Relaxed structures: I-42d MgGeP2(001) on Amm2 BaTiO3(100)

1 cell of MgGeP2(001) on 2 of BaTiO3(100), with [100] along [010]; the film is strained by −1.1% and −1.4% in the plane and +1.7% along its normal. The learned potential PET-MAD placed the film on the substrate, for up to three pairs of terminations. DFT then relaxed up to 6 Å on each side of the interface, with the rest of the substrate held and the rest of the film rigid, and the same atoms of each slab alone.

The interface (10 Ba, 7 Ge, 7 Mg, 30 O, 14 P and 10 Ti atoms), relaxed in r2SCAN+rVV10:
78
Lattice="-4.0028 4.0134 0 -4.024 -4.0134 0 0 0 51.2" pbc="T T F"
O -5.97 -1.949 6.7
O -1.956 -1.949 6.7
Ba -8.022 -0.003 6.747
Ba -4.009 -0.003 6.747
O -3.953 -1.967 8.606
O -5.979 0.068 8.606
O -1.966 0.068 8.606
Ti -6.043 1.973 8.592
O -3.942 2.046 8.606
Ti -2.029 1.973 8.592
O -5.971 -1.951 10.634
O -1.958 -1.951 10.634
Ba -8.021 0.003 10.643
Ba -4.007 0.003 10.643
O -3.937 -1.958 12.604
Ti -2.053 -2.048 12.604
O -5.971 0.081 12.604
O -1.958 0.081 12.604
Ti -2.043 1.965 12.604
O -3.927 2.055 12.604
Ba -4.019 -4.008 14.59
O -5.97 -1.952 14.59
O -1.957 -1.952 14.59
Ba -4.008 0.005 14.59
O -3.937 -1.958 16.576
Ti -2.053 -2.048 16.576
O -5.971 0.081 16.576
O -1.958 0.081 16.576
Ti -2.043 1.965 16.576
O -3.927 2.055 16.576
Ba -4.019 -4.008 18.562
O -5.97 -1.952 18.562
O -1.957 -1.952 18.562
Ba -4.008 0.005 18.562
O -3.943 -1.956 20.546
O -1.969 0.095 20.533
Ti -2.052 1.961 20.511
O -3.917 2.074 20.543
Ti -2.068 -2.047 20.575
O -5.971 0.084 20.574
O -1.957 -1.913 22.533
Ba -4.016 0.026 22.491
Ba -4.042 -3.993 22.557
O -5.977 -2.023 22.556
O -3.97 -1.692 24.407
O -6.14 0.099 24.45
Ti -2.11 1.963 24.445
O -3.942 2.003 24.45
Ti -5.937 1.873 24.592
O -1.787 0.137 24.793
P -4.124 -1.545 26.086
Mg -1.034 0.095 26.72
Ge -4.917 0.604 26.948
P -6.886 0.05 28.152
P -3.022 0.41 28.304
Mg -2.93 -1.814 29.541
Ge -2.857 2.28 29.651
P -4.799 2.39 30.939
P -4.996 -1.836 30.983
Mg -4.914 0.274 32.303
Ge -0.899 0.272 32.306
P -2.789 0.161 33.649
P -7.038 0.39 33.652
Ge -2.908 -1.73 34.995
Mg -2.9 2.281 34.998
P -4.799 -1.614 36.339
P -5.023 2.16 36.343
Ge -4.912 0.272 37.688
Mg -0.9 0.274 37.686
P -3.01 0.38 39.01
P -6.806 0.198 39.06
Ge -2.904 2.266 40.332
Mg -2.859 -1.675 40.45
P -5.063 -1.815 41.708
P -4.714 2.306 41.827
Ge -0.362 0.34 42.863
Mg -5.211 0.175 43.27
P -3.181 -2.956 44.513

The strained slab of I-42d MgGeP2(001) alone (7 Ge, 7 Mg and 14 P atoms), relaxed in r2SCAN+rVV10:
28
Lattice="-4.0028 4.0134 0 -4.024 -4.0134 0 0 0 33.6" pbc="T T F"
P -4.045 -1.524 7.399
Mg -1.085 0.515 8.503
Ge -4.868 -0.26 8.939
P -6.937 0.056 9.943
P -3.029 0.418 10.117
Mg -2.925 -1.809 11.316
Ge -2.967 2.293 11.471
P -5.045 -1.845 12.741
P -4.865 2.386 12.779
Mg -4.97 0.272 14.109
Ge -0.955 0.27 14.111
P -2.845 0.158 15.454
P -7.094 0.387 15.458
Ge -2.963 -1.732 16.8
Mg -2.956 2.279 16.804
P -4.855 -1.616 18.145
P -5.079 2.158 18.148
Ge -4.968 0.27 19.494
Mg -0.956 0.272 19.492
P -3.066 0.378 20.815
P -6.862 0.196 20.866
Ge -2.96 2.264 22.137
Mg -2.915 -1.677 22.256
P -5.119 -1.818 23.514
P -4.769 2.304 23.633
Ge -0.418 0.338 24.669
Mg -5.267 0.173 25.075
P -3.237 -2.958 26.319

The interface (10 Ba, 7 Ge, 7 Mg, 30 O, 14 P and 10 Ti atoms), relaxed in r2SCAN+rVV10:
78
Lattice="-4.0028 4.0134 0 -4.024 -4.0134 0 0 0 51.84" pbc="T T F"
O -3.867 -1.916 6.668
O -5.926 0.146 6.669
O -1.912 0.146 6.669
O -3.857 2.097 6.668
Ti -6.071 1.95 6.789
Ti -2.057 1.95 6.789
Ba -8.018 0.006 8.586
Ba -4.005 0.006 8.586
O -5.963 -1.945 8.668
O -5.952 2.068 8.668
Ti -2.073 -2.066 10.67
O -3.916 -1.949 10.654
O -5.96 0.1 10.655
O -1.947 0.1 10.655
Ti -2.062 1.947 10.67
O -3.906 2.064 10.654
Ba -4.019 -4.008 12.635
O -5.97 -1.952 12.635
O -1.957 -1.952 12.635
Ba -4.008 0.005 12.635
O -3.937 -1.958 14.621
Ti -2.053 -2.048 14.621
O -5.971 0.081 14.621
O -1.958 0.081 14.621
Ti -2.043 1.965 14.621
O -3.927 2.055 14.621
Ba -4.019 -4.008 16.607
O -5.97 -1.952 16.607
O -1.957 -1.952 16.607
Ba -4.008 0.005 16.607
O -3.937 -1.958 18.593
Ti -2.053 -2.048 18.593
O -5.971 0.081 18.593
O -1.958 0.081 18.593
Ti -2.043 1.965 18.593
O -3.927 2.055 18.593
O -5.977 -1.946 20.54
Ba -4.017 -4.005 20.581
Ba -3.999 0.011 20.577
O -5.954 2.061 20.602
Ti -6.033 1.974 22.5
O -3.921 -1.957 22.555
O -5.972 0.107 22.575
O -1.952 0.055 22.62
Ti -2.021 1.985 22.647
O -3.964 2.061 22.632
O -5.919 -1.882 24.439
Ba -4.024 -3.979 24.587
Ba -3.948 -0.006 24.556
O -2.103 -1.993 24.678
P -5.622 1.834 26.315
Ge -2.256 -0.187 27.527
Mg -6.272 -0.216 27.797
P -4.119 -0.7 28.893
P -4.414 3.531 28.96
Ge -4.277 -2.575 30.288
Mg -4.253 1.401 30.303
P -6.388 1.341 31.638
P -2.137 1.564 31.645
Ge -6.281 -0.554 32.987
Mg -2.269 -0.552 32.985
P -4.393 -0.437 34.334
P -4.147 3.348 34.33
Mg -4.279 -2.559 35.68
Ge -4.266 1.457 35.676
P -2.378 1.334 37.024
P -6.157 1.573 37.021
Mg -6.282 -0.552 38.368
Ge -2.268 -0.554 38.37
P -4.161 -0.628 39.742
P -4.369 3.567 39.691
Ge -4.283 -2.574 41.014
Mg -4.217 1.513 41.132
P -6.421 1.372 42.39
P -2.069 1.48 42.509
Ge -5.744 -0.486 43.545
Mg -2.567 -0.651 43.951
P -4.539 0.232 45.195
